Relaxed structures from a DFT study of the reaction O-H* + InMe3 → O-InMe2* + CH4 (first ligand exchange) on Si(100)-(2×1), with one OH and one H on each dimer, and every OH on the same side of the row

They can include metastable forms, forms that only their symmetry keeps from distorting, and reference structures, such as a clean host or a free molecule. Many lattices were held, and may come from another functional. Learned potentials proposed many of the starting structures, and made any amorphous part.

A slab (3 C, 33 H, 1 In, 4 O and 56 Si atoms), relaxed in r2SCAN+rVV10 with the first 32 atoms held:
97
Lattice="10.8715 0 0 0 10.8715 0 0 0 27.5" pbc="T T F"
H 0.806 0.806 6.006
H 6.239 0.804 6
H 1.912 1.912 6.006
H 7.35 1.914 6
H 3.524 3.524 6.006
H 8.957 3.522 6
H 4.63 4.63 6.006
H 10.068 4.632 6
H 0.804 6.239 6
H 6.242 6.242 6.006
H 7.348 7.348 6.006
H 1.914 7.35 6
H 3.522 8.957 6
H 8.959 8.959 6.006
H 4.632 10.068 6
H 10.066 10.066 6.006
Si 0 0 6.928
Si 5.436 0 6.928
Si 2.718 2.718 6.928
Si 8.154 2.718 6.928
Si 0 5.436 6.928
Si 5.436 5.436 6.928
Si 2.718 8.154 6.928
Si 8.154 8.154 6.928
Si 4.077 1.359 8.287
Si 9.513 1.359 8.287
Si 1.359 4.077 8.287
Si 6.795 4.077 8.287
Si 4.077 6.795 8.287
Si 9.513 6.795 8.287
Si 1.359 9.513 8.287
Si 6.795 9.513 8.287
Si 8.132 0.025 9.644
Si 5.47 2.7 9.64
Si 10.848 2.738 9.642
Si 8.169 5.407 9.641
Si 2.696 5.461 9.641
Si 0.025 8.145 9.645
Si 5.411 8.177 9.641
Si 2.733 10.843 9.642
Si 1.345 1.344 10.919
Si 4.094 4.088 10.909
Si 6.785 6.787 10.915
Si 9.522 9.531 10.929
Si 6.806 1.367 11.083
Si 9.504 4.066 11.075
Si 1.367 6.808 11.073
Si 4.073 9.51 11.078
Si 2.765 2.675 12.185
Si 8.182 8.124 12.204
Si 10.854 0.024 12.29
Si 5.425 5.449 12.263
Si -0.001 5.437 12.438
Si 8.164 2.713 12.507
Si 2.723 8.156 12.494
Si 5.443 10.87 12.458
Si 1.459 3.985 13.593
Si 6.881 9.418 13.644
Si 4.023 1.419 13.725
Si 6.726 4.157 13.726
Si 9.455 6.849 13.715
Si 1.289 9.588 13.735
Si 9.569 1.303 13.837
Si 4.141 6.739 13.784
Si 2.229 0.501 14.948
Si 0.575 2.268 14.928
Si 4.941 3.222 14.934
Si 3.181 4.886 14.907
Si 7.658 5.944 14.938
Si 5.971 7.683 14.95
Si 10.376 8.639 14.935
Si 8.615 10.297 14.958
H 2.593 0.133 16.346
H 5.308 2.863 16.335
H 8.036 5.575 16.335
H 10.732 8.258 16.335
O 2.443 5.113 16.398
O 0.362 2.966 16.462
H 0.839 3.815 16.519
O 5.582 8.198 16.477
O 7.952 10.467 16.474
H 6.159 8.898 16.813
H 2.972 5.453 17.127
H 8.579 10.67 17.189
H 10.554 0.099 17.384
H 3.25 2.505 17.603
C 10.368 0.459 18.403
H 9.333 0.8 18.515
H 3.317 1.058 18.614
C 2.945 2.083 18.565
In 0.777 2.202 18.724
H 10.546 10.501 19.091
H 0.341 4.884 19.186
H 3.424 2.667 19.355
H 9.685 4.016 19.419
C 10.76 3.981 19.606
H 0.049 4.004 20.687

A slab (3 C, 33 H, 1 In, 4 O and 56 Si atoms), relaxed in r2SCAN+rVV10 with the first 32 atoms held:
97
Lattice="10.8715 0 0 0 10.8715 0 0 0 27.5" pbc="T T F"
H 0.806 0.806 6.006
H 6.239 0.804 6
H 1.912 1.912 6.006
H 7.35 1.914 6
H 3.524 3.524 6.006
H 8.957 3.522 6
H 4.63 4.63 6.006
H 10.068 4.632 6
H 0.804 6.239 6
H 6.242 6.242 6.006
H 7.348 7.348 6.006
H 1.914 7.35 6
H 3.522 8.957 6
H 8.959 8.959 6.006
H 4.632 10.068 6
H 10.066 10.066 6.006
Si 0 0 6.928
Si 5.436 0 6.928
Si 2.718 2.718 6.928
Si 8.154 2.718 6.928
Si 0 5.436 6.928
Si 5.436 5.436 6.928
Si 2.718 8.154 6.928
Si 8.154 8.154 6.928
Si 4.077 1.359 8.287
Si 9.513 1.359 8.287
Si 1.359 4.077 8.287
Si 6.795 4.077 8.287
Si 4.077 6.795 8.287
Si 9.513 6.795 8.287
Si 1.359 9.513 8.287
Si 6.795 9.513 8.287
Si 8.132 0.022 9.645
Si 5.464 2.694 9.64
Si 10.848 2.742 9.642
Si 8.174 5.412 9.642
Si 2.694 5.46 9.641
Si 0.018 8.139 9.644
Si 5.412 8.178 9.642
Si 2.736 10.849 9.641
Si 1.351 1.354 10.918
Si 4.08 4.075 10.908
Si 6.794 6.796 10.917
Si 9.513 9.521 10.931
Si 6.799 1.36 11.081
Si 9.508 4.075 11.078
Si 1.356 6.799 11.073
Si 4.075 9.514 11.076
Si 2.739 2.696 12.216
Si 5.44 5.427 12.232
Si 8.166 8.138 12.237
Si 10.867 0.01 12.26
Si 8.165 2.707 12.487
Si 0.001 5.436 12.465
Si 2.71 8.159 12.472
Si 5.44 10.868 12.472
Si 4.006 1.413 13.724
Si 1.418 3.969 13.667
Si 6.729 4.144 13.716
Si 4.143 6.727 13.711
Si 9.451 6.856 13.734
Si 6.865 9.429 13.706
Si 1.291 9.589 13.729
Si 9.595 1.303 13.77
Si 2.208 0.509 14.945
Si 4.935 3.216 14.92
Si 3.204 4.902 14.863
Si 7.647 5.933 14.935
Si 5.933 7.643 14.937
Si 10.367 8.665 14.935
Si 8.634 10.361 14.946
Si 0.51 2.253 15.022
H 2.61 0.11 16.33
H 5.285 2.883 16.335
H 7.993 5.56 16.34
H 10.734 8.308 16.34
O 2.639 5.288 16.434
O 0.165 2.767 16.506
O 5.409 8.031 16.473
O 8.061 10.684 16.478
H 3.149 5.973 16.886
H 5.945 8.684 16.937
H 8.565 0.436 17.013
H 10.342 5.972 17.323
H 3.209 2.221 17.838
In 1.176 3.986 17.881
H 9.327 2.232 18.056
C 10.694 5.591 18.284
C 2.753 2.765 18.667
H 7.713 1.94 18.771
H 9.835 5.227 18.85
H 0.299 6.402 18.837
C 8.788 1.925 18.955
H 3.518 3.365 19.164
H 9.095 0.923 19.255
H 2.351 2.041 19.378
H 9.018 2.62 19.763

A slab (3 C, 33 H, 1 In, 4 O and 56 Si atoms), relaxed in r2SCAN+rVV10 with the first 32 atoms held:
97
Lattice="10.8715 0 0 0 10.8715 0 0 0 27.5" pbc="T T F"
H 0.806 0.806 6.005
H 6.239 0.804 6
H 1.912 1.912 6.005
H 7.35 1.914 6
H 3.524 3.524 6.005
H 8.957 3.522 6
H 4.63 4.63 6.005
H 10.068 4.632 6
H 0.804 6.239 6
H 6.242 6.242 6.005
H 7.348 7.348 6.005
H 1.914 7.35 6
H 3.522 8.957 6
H 8.959 8.959 6.005
H 4.632 10.068 6
H 10.066 10.066 6.005
Si 0 0 6.928
Si 5.436 0 6.928
Si 2.718 2.718 6.928
Si 8.154 2.718 6.928
Si 0 5.436 6.928
Si 5.436 5.436 6.928
Si 2.718 8.154 6.928
Si 8.154 8.154 6.928
Si 4.077 1.359 8.287
Si 9.513 1.359 8.287
Si 1.359 4.077 8.287
Si 6.795 4.077 8.287
Si 4.077 6.795 8.287
Si 9.513 6.795 8.287
Si 1.359 9.513 8.287
Si 6.795 9.513 8.287
Si 8.134 0.025 9.643
Si 5.469 2.699 9.639
Si 10.846 2.738 9.641
Si 8.167 5.409 9.642
Si 2.698 5.461 9.641
Si 0.025 8.143 9.643
Si 5.411 8.174 9.642
Si 2.734 10.841 9.641
Si 1.344 1.342 10.916
Si 4.096 4.089 10.909
Si 6.78 6.784 10.921
Si 9.522 9.529 10.926
Si 6.806 1.366 11.081
Si 9.501 4.066 11.074
Si 1.367 6.808 11.072
Si 4.072 9.507 11.078
Si 2.761 2.679 12.177
Si 8.178 8.127 12.202
Si 10.86 0.015 12.287
Si 5.427 5.439 12.276
Si 10.867 5.439 12.433
Si 8.159 2.713 12.508
Si 2.722 8.153 12.497
Si 5.445 10.867 12.453
Si 1.454 3.989 13.586
Si 6.879 9.418 13.65
Si 4.022 1.418 13.706
Si 6.727 4.148 13.749
Si 9.452 6.851 13.705
Si 1.29 9.581 13.745
Si 9.566 1.295 13.819
Si 4.136 6.731 13.79
Si 2.234 0.508 14.936
Si 0.571 2.259 14.895
Si 4.925 3.21 14.935
Si 3.175 4.873 14.907
Si 7.662 5.95 14.939
Si 10.37 8.631 14.937
Si 5.967 7.679 14.95
Si 8.617 10.301 14.958
H 2.605 0.186 16.345
H 5.239 2.843 16.346
H 8.057 5.613 16.337
H 10.72 8.23 16.331
O 0.317 2.924 16.433
O 2.453 5.06 16.414
H 8.011 2.685 16.517
O 5.572 8.186 16.48
O 7.952 10.506 16.468
H 0.932 3.653 16.639
H 6.143 8.885 16.825
H 8.522 0.036 17.14
H 2.972 5.457 17.121
H 10.806 10.702 17.172
C 8.008 2.722 17.613
H 7.708 3.727 17.916
H 7.25 2.015 17.961
C 10.629 0.129 18.212
In 10.001 2.234 18.356
H 0.711 0.018 18.737
H 9.931 10.28 18.651
H 0.231 4.591 19.25
H 1.349 3.256 19.613
C 0.3 3.562 19.614
H 10.82 3.551 20.649

A slab (3 C, 33 H, 1 In, 4 O and 56 Si atoms), relaxed in r2SCAN+rVV10 with the first 32 atoms held:
97
Lattice="10.8715 0 0 0 10.8715 0 0 0 27.5" pbc="T T F"
H 0.806 0.806 6.005
H 6.239 0.804 6
H 1.912 1.912 6.005
H 7.35 1.914 6
H 3.524 3.524 6.005
H 8.957 3.522 6
H 4.63 4.63 6.005
H 10.068 4.632 6
H 0.804 6.239 6
H 6.242 6.242 6.005
H 7.348 7.348 6.005
H 1.914 7.35 6
H 3.522 8.957 6
H 8.959 8.959 6.005
H 4.632 10.068 6
H 10.066 10.066 6.005
Si 0 0 6.928
Si 5.436 0 6.928
Si 2.718 2.718 6.928
Si 8.154 2.718 6.928
Si 0 5.436 6.928
Si 5.436 5.436 6.928
Si 2.718 8.154 6.928
Si 8.154 8.154 6.928
Si 4.077 1.359 8.287
Si 9.513 1.359 8.287
Si 1.359 4.077 8.287
Si 6.795 4.077 8.287
Si 4.077 6.795 8.287
Si 9.513 6.795 8.287
Si 1.359 9.513 8.287
Si 6.795 9.513 8.287
Si 8.132 0.025 9.644
Si 5.47 2.699 9.639
Si 10.847 2.739 9.642
Si 8.169 5.406 9.64
Si 2.696 5.46 9.641
Si 0.024 8.145 9.644
Si 5.411 8.176 9.641
Si 2.732 10.843 9.641
Si 1.341 1.343 10.919
Si 4.094 4.087 10.907
Si 6.784 6.785 10.913
Si 9.52 9.53 10.929
Si 6.805 1.367 11.083
Si 9.501 4.065 11.076
Si 1.365 6.807 11.072
Si 4.071 9.51 11.076
Si 2.765 2.673 12.181
Si 8.181 8.12 12.202
Si 10.85 0.023 12.292
Si 5.425 5.445 12.262
Si 10.869 5.438 12.437
Si 8.162 2.711 12.51
Si 2.72 8.155 12.492
Si 5.441 10.869 12.455
Si 1.457 3.983 13.586
Si 6.876 9.413 13.638
Si 4.022 1.417 13.723
Si 6.723 4.155 13.729
Si 9.453 6.848 13.716
Si 1.285 9.586 13.735
Si 9.563 1.3 13.842
Si 4.139 6.735 13.778
Si 2.227 0.499 14.943
Si 0.575 2.267 14.921
Si 4.934 3.22 14.935
Si 3.177 4.886 14.902
Si 7.655 5.944 14.939
Si 5.964 7.681 14.947
Si 10.371 8.639 14.936
Si 8.603 10.292 14.958
H 2.593 0.132 16.341
H 5.292 2.861 16.339
H 8.033 5.576 16.336
H 10.728 8.259 16.336
O 2.438 5.118 16.392
O 0.373 2.973 16.451
H 0.854 3.821 16.507
O 5.562 8.193 16.471
O 7.916 10.443 16.465
H 6.137 8.894 16.811
H 2.961 5.486 17.113
H 8.525 10.674 17.189
H 10.516 0.059 17.453
H 3.251 2.426 17.705
H 9.234 1.027 18.283
C 10.221 0.563 18.381
H 3.196 0.932 18.649
C 2.887 1.979 18.635
In 0.727 2.226 18.725
H 9.747 4.221 19.121
H 10.194 10.694 19.183
H 0.496 4.931 19.255
H 3.369 2.499 19.466
C 10.753 4.066 19.52
H 10.683 4.031 20.61

A slab (3 C, 33 H, 1 In, 4 O and 56 Si atoms), relaxed in r2SCAN+rVV10 with the first 32 atoms held:
97
Lattice="10.8715 0 0 0 10.8715 0 0 0 27.5" pbc="T T F"
H 0.806 0.806 6.005
H 6.239 0.804 6
H 1.912 1.912 6.005
H 7.35 1.914 6
H 3.524 3.524 6.005
H 8.957 3.522 6
H 4.63 4.63 6.005
H 10.068 4.632 6
H 0.804 6.239 6
H 6.242 6.242 6.005
H 7.348 7.348 6.005
H 1.914 7.35 6
H 3.522 8.957 6
H 8.959 8.959 6.005
H 4.632 10.068 6
H 10.066 10.066 6.005
Si 0 0 6.928
Si 5.436 0 6.928
Si 2.718 2.718 6.928
Si 8.154 2.718 6.928
Si 0 5.436 6.928
Si 5.436 5.436 6.928
Si 2.718 8.154 6.928
Si 8.154 8.154 6.928
Si 4.077 1.359 8.287
Si 9.513 1.359 8.287
Si 1.359 4.077 8.287
Si 6.795 4.077 8.287
Si 4.077 6.795 8.287
Si 9.513 6.795 8.287
Si 1.359 9.513 8.287
Si 6.795 9.513 8.287
Si 8.133 0.024 9.644
Si 5.47 2.699 9.639
Si 10.847 2.738 9.642
Si 8.169 5.406 9.64
Si 2.696 5.46 9.641
Si 0.025 8.144 9.644
Si 5.411 8.176 9.641
Si 2.732 10.842 9.641
Si 1.342 1.343 10.919
Si 4.093 4.087 10.908
Si 6.784 6.785 10.914
Si 9.521 9.529 10.928
Si 6.805 1.366 11.082
Si 9.502 4.065 11.076
Si 1.366 6.807 11.073
Si 4.07 9.509 11.077
Si 2.764 2.674 12.183
Si 8.181 8.12 12.201
Si 10.852 0.021 12.291
Si 5.425 5.446 12.263
Si 10.869 5.438 12.437
Si 8.161 2.712 12.509
Si 2.72 8.155 12.494
Si 5.44 10.869 12.454
Si 1.456 3.984 13.589
Si 6.875 9.413 13.637
Si 4.021 1.417 13.723
Si 6.723 4.155 13.73
Si 9.452 6.848 13.715
Si 1.286 9.586 13.738
Si 9.563 1.298 13.837
Si 4.138 6.735 13.781
Si 2.227 0.5 14.946
Si 0.572 2.264 14.919
Si 4.935 3.219 14.935
Si 3.176 4.885 14.905
Si 7.655 5.944 14.94
Si 5.964 7.682 14.948
Si 10.37 8.638 14.937
Si 8.603 10.292 14.955
H 2.591 0.14 16.346
H 5.294 2.858 16.338
H 8.034 5.578 16.337
H 10.726 8.255 16.336
O 2.438 5.119 16.395
O 0.358 2.961 16.452
H 0.838 3.808 16.517
O 5.567 8.2 16.472
O 7.921 10.455 16.464
H 6.142 8.903 16.805
H 2.969 5.459 17.122
H 8.543 10.644 17.186
H 10.486 0.128 17.308
H 3.226 2.476 17.701
C 10.348 0.406 18.36
H 9.306 0.678 18.56
C 2.874 2.053 18.647
H 3.233 1.024 18.707
In 0.702 2.183 18.714
H 10.616 10.415 18.972
H 0.232 4.862 19.128
H 9.563 3.992 19.239
H 3.325 2.629 19.459
C 10.618 3.961 19.518
H 10.686 3.996 20.608

A slab (3 C, 33 H, 1 In, 4 O and 56 Si atoms), relaxed in r2SCAN+rVV10 with the first 32 atoms held:
97
Lattice="10.8715 0 0 0 10.8715 0 0 0 27.5" pbc="T T F"
H 0.806 0.806 6.006
H 6.239 0.804 6
H 1.912 1.912 6.006
H 7.35 1.914 6
H 3.524 3.524 6.006
H 8.957 3.522 6
H 4.63 4.63 6.006
H 10.068 4.632 6
H 0.804 6.239 6
H 6.242 6.242 6.006
H 7.348 7.348 6.006
H 1.914 7.35 6
H 3.522 8.957 6
H 8.959 8.959 6.006
H 4.632 10.068 6
H 10.066 10.066 6.006
Si 0 0 6.928
Si 5.436 0 6.928
Si 2.718 2.718 6.928
Si 8.154 2.718 6.928
Si 0 5.436 6.928
Si 5.436 5.436 6.928
Si 2.718 8.154 6.928
Si 8.154 8.154 6.928
Si 4.077 1.359 8.287
Si 9.513 1.359 8.287
Si 1.359 4.077 8.287
Si 6.795 4.077 8.287
Si 4.077 6.795 8.287
Si 9.513 6.795 8.287
Si 1.359 9.513 8.287
Si 6.795 9.513 8.287
Si 8.133 0.026 9.644
Si 5.47 2.699 9.64
Si 10.846 2.738 9.642
Si 8.167 5.409 9.642
Si 2.698 5.461 9.641
Si 0.024 8.144 9.643
Si 5.411 8.175 9.642
Si 2.734 10.842 9.641
Si 1.343 1.343 10.915
Si 4.096 4.088 10.908
Si 6.781 6.785 10.921
Si 9.521 9.529 10.927
Si 6.806 1.367 11.083
Si 9.499 4.065 11.075
Si 1.366 6.808 11.071
Si 4.074 9.509 11.078
Si 2.76 2.679 12.175
Si 8.176 8.129 12.204
Si 10.859 0.016 12.287
Si 5.428 5.438 12.272
Si 10.866 5.44 12.432
Si 8.158 2.714 12.512
Si 2.723 8.154 12.493
Si 5.446 10.868 12.456
Si 1.453 3.99 13.584
Si 4.021 1.42 13.706
Si 9.451 6.851 13.706
Si 6.878 9.419 13.656
Si 1.292 9.583 13.741
Si 9.566 1.294 13.823
Si 6.724 4.15 13.751
Si 4.136 6.732 13.781
Si 2.234 0.508 14.935
Si 0.571 2.261 14.895
Si 4.919 3.215 14.935
Si 3.171 4.88 14.902
Si 7.66 5.952 14.939
Si 5.959 7.678 14.95
Si 10.377 8.628 14.934
Si 8.623 10.296 14.962
H 2.608 0.179 16.342
H 5.231 2.847 16.346
H 8.056 5.615 16.337
H 10.733 8.227 16.327
H 8.004 2.669 16.432
O 0.314 2.929 16.431
O 2.449 5.083 16.406
O 5.545 8.172 16.479
O 7.969 10.487 16.478
H 0.92 3.665 16.636
H 6.12 8.858 16.842
H 8.547 0.008 17.149
H 2.966 5.497 17.106
H 10.82 10.71 17.226
C 7.965 2.699 17.527
H 7.213 1.973 17.847
H 7.633 3.696 17.825
C 10.614 0.165 18.252
In 9.946 2.26 18.331
H 9.919 10.317 18.697
H 0.684 0.086 18.802
H 0.055 4.675 19.2
C 0.147 3.66 19.597
H 1.207 3.397 19.651
H 10.622 3.665 20.615

A slab (2 C, 29 H, 1 In, 4 O and 56 Si atoms), relaxed in r2SCAN+rVV10 with the first 32 atoms held:
92
Lattice="10.8715 0 0 0 10.8715 0 0 0 27.5" pbc="T T F"
H 0.806 0.806 6.005
H 6.239 0.804 6
H 1.912 1.912 6.005
H 7.35 1.914 6
H 3.524 3.524 6.005
H 8.957 3.522 6
H 4.63 4.63 6.005
H 10.068 4.632 6
H 0.804 6.239 6
H 6.242 6.242 6.005
H 7.348 7.348 6.005
H 1.914 7.35 6
H 3.522 8.957 6
H 8.959 8.959 6.005
H 4.632 10.068 6
H 10.066 10.066 6.005
Si 0 0 6.928
Si 5.436 0 6.928
Si 2.718 2.718 6.928
Si 8.154 2.718 6.928
Si 0 5.436 6.928
Si 5.436 5.436 6.928
Si 2.718 8.154 6.928
Si 8.154 8.154 6.928
Si 4.077 1.359 8.287
Si 9.513 1.359 8.287
Si 1.359 4.077 8.287
Si 6.795 4.077 8.287
Si 4.077 6.795 8.287
Si 9.513 6.795 8.287
Si 1.359 9.513 8.287
Si 6.795 9.513 8.287
Si 8.131 0.022 9.643
Si 5.462 2.694 9.64
Si 10.848 2.742 9.641
Si 8.173 5.415 9.642
Si 2.694 5.459 9.641
Si 0.018 8.137 9.643
Si 5.412 8.178 9.642
Si 2.74 10.847 9.639
Si 1.355 1.354 10.911
Si 4.078 4.075 10.911
Si 6.794 6.799 10.92
Si 9.511 9.517 10.927
Si 6.797 1.359 11.079
Si 9.509 4.078 11.076
Si 1.356 6.797 11.073
Si 4.077 9.513 11.077
Si 0.004 0.003 12.244
Si 2.735 2.696 12.219
Si 5.441 5.427 12.232
Si 8.163 8.142 12.244
Si 8.164 2.709 12.477
Si 0.003 5.434 12.468
Si 2.713 8.156 12.471
Si 5.441 10.866 12.475
Si 9.6 1.298 13.738
Si 4.006 1.412 13.723
Si 1.414 3.966 13.678
Si 6.734 4.144 13.713
Si 4.144 6.725 13.713
Si 9.453 6.857 13.734
Si 6.865 9.432 13.723
Si 1.295 9.589 13.723
Si 2.209 0.507 14.944
Si 4.941 3.213 14.916
Si 3.208 4.897 14.865
Si 7.651 5.933 14.934
Si 5.931 7.638 14.942
Si 10.372 8.667 14.93
Si 8.65 10.372 14.935
Si 0.494 2.238 15.018
H 2.611 0.101 16.326
H 5.295 2.879 16.329
H 7.997 5.559 16.338
H 10.74 8.319 16.336
O 2.645 5.272 16.438
O 0.105 2.718 16.503
O 5.395 8.008 16.479
O 8.135 10.756 16.475
H 8.668 0.547 16.931
H 3.158 5.945 16.904
H 5.947 8.622 16.975
H 10.459 6.017 17.255
H 3.247 2.262 17.727
In 1.152 3.938 17.853
C 10.69 5.565 18.222
C 2.712 2.668 18.587
H 9.763 5.193 18.661
H 0.248 6.324 18.878
H 2.279 1.837 19.147
H 3.418 3.201 19.226

A slab (2 C, 29 H, 1 In, 4 O and 56 Si atoms), relaxed in r2SCAN+rVV10 with the first 32 atoms held:
92
Lattice="10.8715 0 0 0 10.8715 0 0 0 27.5" pbc="T T F"
H 0.806 0.806 6.005
H 6.239 0.804 6
H 1.912 1.912 6.005
H 7.35 1.914 6
H 3.524 3.524 6.005
H 8.957 3.522 6
H 4.63 4.63 6.005
H 10.068 4.632 6
H 0.804 6.239 6
H 6.242 6.242 6.005
H 7.348 7.348 6.005
H 1.914 7.35 6
H 3.522 8.957 6
H 8.959 8.959 6.005
H 4.632 10.068 6
H 10.066 10.066 6.005
Si 0 0 6.928
Si 5.436 0 6.928
Si 2.718 2.718 6.928
Si 8.154 2.718 6.928
Si 0 5.436 6.928
Si 5.436 5.436 6.928
Si 2.718 8.154 6.928
Si 8.154 8.154 6.928
Si 4.077 1.359 8.287
Si 9.513 1.359 8.287
Si 1.359 4.077 8.287
Si 6.795 4.077 8.287
Si 4.077 6.795 8.287
Si 9.513 6.795 8.287
Si 1.359 9.513 8.287
Si 6.795 9.513 8.287
Si 8.131 0.022 9.643
Si 5.462 2.694 9.64
Si 10.848 2.742 9.641
Si 8.173 5.414 9.642
Si 2.694 5.459 9.641
Si 0.018 8.137 9.644
Si 5.413 8.177 9.642
Si 2.74 10.847 9.64
Si 1.355 1.355 10.912
Si 4.077 4.073 10.911
Si 6.794 6.798 10.921
Si 9.511 9.518 10.929
Si 6.798 1.359 11.079
Si 9.509 4.077 11.076
Si 1.356 6.797 11.073
Si 4.078 9.513 11.076
Si 0.004 0.005 12.246
Si 2.735 2.695 12.22
Si 5.44 5.424 12.233
Si 8.163 8.142 12.246
Si 8.165 2.708 12.479
Si 0.003 5.433 12.468
Si 2.713 8.156 12.47
Si 5.442 10.865 12.475
Si 9.602 1.3 13.745
Si 4.007 1.411 13.723
Si 1.414 3.965 13.679
Si 6.732 4.141 13.715
Si 4.142 6.721 13.711
Si 9.453 6.856 13.734
Si 6.864 9.432 13.725
Si 1.295 9.588 13.722
Si 2.21 0.505 14.942
Si 4.937 3.212 14.919
Si 3.207 4.895 14.867
Si 7.65 5.931 14.935
Si 5.929 7.634 14.941
Si 10.372 8.665 14.929
Si 8.651 10.371 14.938
Si 0.502 2.238 15.023
H 2.607 0.103 16.327
H 5.283 2.883 16.335
H 7.998 5.559 16.34
H 10.743 8.318 16.335
O 2.651 5.262 16.444
O 0.136 2.714 16.516
O 5.388 7.999 16.478
O 8.138 10.751 16.479
H 8.682 0.527 16.942
H 3.165 5.937 16.906
H 5.923 8.633 16.967
H 10.487 6.048 17.254
H 3.229 2.217 17.897
In 1.159 3.949 17.869
C 10.686 5.574 18.216
H 9.745 5.195 18.617
C 2.709 2.729 18.709
H 0.224 6.317 18.902
H 3.427 3.324 19.275
H 2.271 1.977 19.369

A slab (2 C, 29 H, 1 In, 4 O and 56 Si atoms), relaxed in r2SCAN+rVV10 with the first 32 atoms held:
92
Lattice="10.8715 0 0 0 10.8715 0 0 0 27.5" pbc="T T F"
H 0.806 0.806 6.005
H 6.239 0.804 6
H 1.912 1.912 6.005
H 7.35 1.914 6
H 3.524 3.524 6.005
H 8.957 3.522 6
H 4.63 4.63 6.005
H 10.068 4.632 6
H 0.804 6.239 6
H 6.242 6.242 6.005
H 7.348 7.348 6.005
H 1.914 7.35 6
H 3.522 8.957 6
H 8.959 8.959 6.005
H 4.632 10.068 6
H 10.066 10.066 6.005
Si 0 0 6.928
Si 5.436 0 6.928
Si 2.718 2.718 6.928
Si 8.154 2.718 6.928
Si 0 5.436 6.928
Si 5.436 5.436 6.928
Si 2.718 8.154 6.928
Si 8.154 8.154 6.928
Si 4.077 1.359 8.287
Si 9.513 1.359 8.287
Si 1.359 4.077 8.287
Si 6.795 4.077 8.287
Si 4.077 6.795 8.287
Si 9.513 6.795 8.287
Si 1.359 9.513 8.287
Si 6.795 9.513 8.287
Si 8.131 0.024 9.643
Si 5.464 2.698 9.641
Si 10.849 2.74 9.643
Si 8.174 5.407 9.64
Si 2.693 5.46 9.641
Si 0.023 8.138 9.641
Si 5.412 8.176 9.64
Si 2.733 10.849 9.642
Si 1.346 1.35 10.923
Si 4.079 4.079 10.913
Si 6.791 6.789 10.911
Si 9.521 9.524 10.92
Si 6.802 1.367 11.08
Si 9.508 4.071 11.079
Si 1.357 6.799 11.075
Si 4.072 9.512 11.072
Si 2.74 2.693 12.215
Si 5.434 5.435 12.243
Si 8.178 8.129 12.208
Si 10.857 0.011 12.27
Si 8.17 2.707 12.497
Si 0 5.434 12.463
Si 2.714 8.158 12.478
Si 5.442 10.866 12.455
Si 4.017 1.412 13.719
Si 1.436 3.986 13.665
Si 6.727 4.147 13.718
Si 4.128 6.719 13.742
Si 9.459 6.867 13.725
Si 6.905 9.447 13.654
Si 1.281 9.581 13.729
Si 9.57 1.279 13.795
Si 2.212 0.506 14.932
Si 4.941 3.211 14.925
Si 3.198 4.887 14.924
Si 7.659 5.938 14.93
Si 5.973 7.665 14.865
Si 10.362 8.664 14.948
Si 0.515 2.243 14.957
Si 8.609 10.358 15.028
H 2.595 0.13 16.33
H 5.296 2.863 16.335
H 7.994 5.574 16.338
H 10.773 8.25 16.326
O 0.134 2.756 16.487
O 2.601 5.173 16.463
O 5.602 8.175 16.471
H 4.736 8.599 16.534
O 8.065 10.683 16.501
H 0.693 3.47 16.818
H 3.246 5.411 17.135
H 4.986 0.424 17.444
H 8.611 7.424 17.752
In 6.996 9.574 17.906
C 5.293 10.791 18.363
C 8.339 8.06 18.596
H 4.456 10.207 18.753
H 9.246 8.534 18.975
H 5.553 0.682 19.1
H 7.9 7.441 19.379

A slab (2 C, 29 H, 1 In, 4 O and 56 Si atoms), relaxed in r2SCAN+rVV10 with the first 32 atoms held:
92
Lattice="10.8715 0 0 0 10.8715 0 0 0 27.5" pbc="T T F"
H 0.806 0.806 6.006
H 6.239 0.804 6
H 1.912 1.912 6.006
H 7.35 1.914 6
H 3.524 3.524 6.006
H 8.957 3.522 6
H 4.63 4.63 6.006
H 10.068 4.632 6
H 0.804 6.239 6
H 6.242 6.242 6.006
H 7.348 7.348 6.006
H 1.914 7.35 6
H 3.522 8.957 6
H 8.959 8.959 6.006
H 4.632 10.068 6
H 10.066 10.066 6.006
Si 0 0 6.928
Si 5.436 0 6.928
Si 2.718 2.718 6.928
Si 8.154 2.718 6.928
Si 0 5.436 6.928
Si 5.436 5.436 6.928
Si 2.718 8.154 6.928
Si 8.154 8.154 6.928
Si 4.077 1.359 8.287
Si 9.513 1.359 8.287
Si 1.359 4.077 8.287
Si 6.795 4.077 8.287
Si 4.077 6.795 8.287
Si 9.513 6.795 8.287
Si 1.359 9.513 8.287
Si 6.795 9.513 8.287
Si 8.131 0.022 9.644
Si 5.462 2.694 9.641
Si 10.848 2.742 9.642
Si 8.173 5.414 9.642
Si 2.694 5.459 9.641
Si 0.018 8.138 9.645
Si 5.413 8.178 9.642
Si 2.739 10.848 9.64
Si 1.354 1.354 10.914
Si 4.078 4.075 10.911
Si 6.794 6.798 10.921
Si 9.511 9.519 10.93
Si 6.798 1.36 11.08
Si 9.508 4.077 11.077
Si 1.356 6.798 11.073
Si 4.077 9.514 11.077
Si 2.736 2.695 12.219
Si 5.44 5.426 12.234
Si 8.163 8.141 12.244
Si 0.001 0.007 12.25
Si 8.164 2.709 12.483
Si 0.002 5.435 12.467
Si 2.712 8.158 12.471
Si 5.441 10.867 12.475
Si 4.006 1.413 13.725
Si 1.415 3.966 13.676
Si 6.731 4.143 13.718
Si 4.143 6.725 13.712
Si 9.452 6.857 13.735
Si 6.864 9.432 13.72
Si 1.294 9.589 13.725
Si 9.601 1.303 13.752
Si 2.209 0.508 14.944
Si 4.935 3.216 14.922
Si 3.203 4.9 14.866
Si 7.649 5.934 14.936
Si 5.931 7.639 14.942
Si 10.371 8.666 14.933
Si 8.647 10.37 14.939
Si 0.503 2.246 15.027
H 2.609 0.104 16.328
H 5.282 2.884 16.337
H 7.996 5.563 16.342
H 10.74 8.313 16.338
O 2.635 5.278 16.437
O 0.139 2.735 16.517
O 5.395 8.012 16.478
O 8.117 10.741 16.478
H 8.65 0.52 16.949
H 3.149 5.954 16.898
H 5.932 8.65 16.962
H 10.405 6.019 17.335
H 3.201 2.194 17.84
In 1.164 3.96 17.875
C 10.677 5.56 18.287
C 2.752 2.755 18.663
H 9.773 5.165 18.754
H 0.243 6.319 18.938
H 3.521 3.368 19.137
H 2.362 2.045 19.395
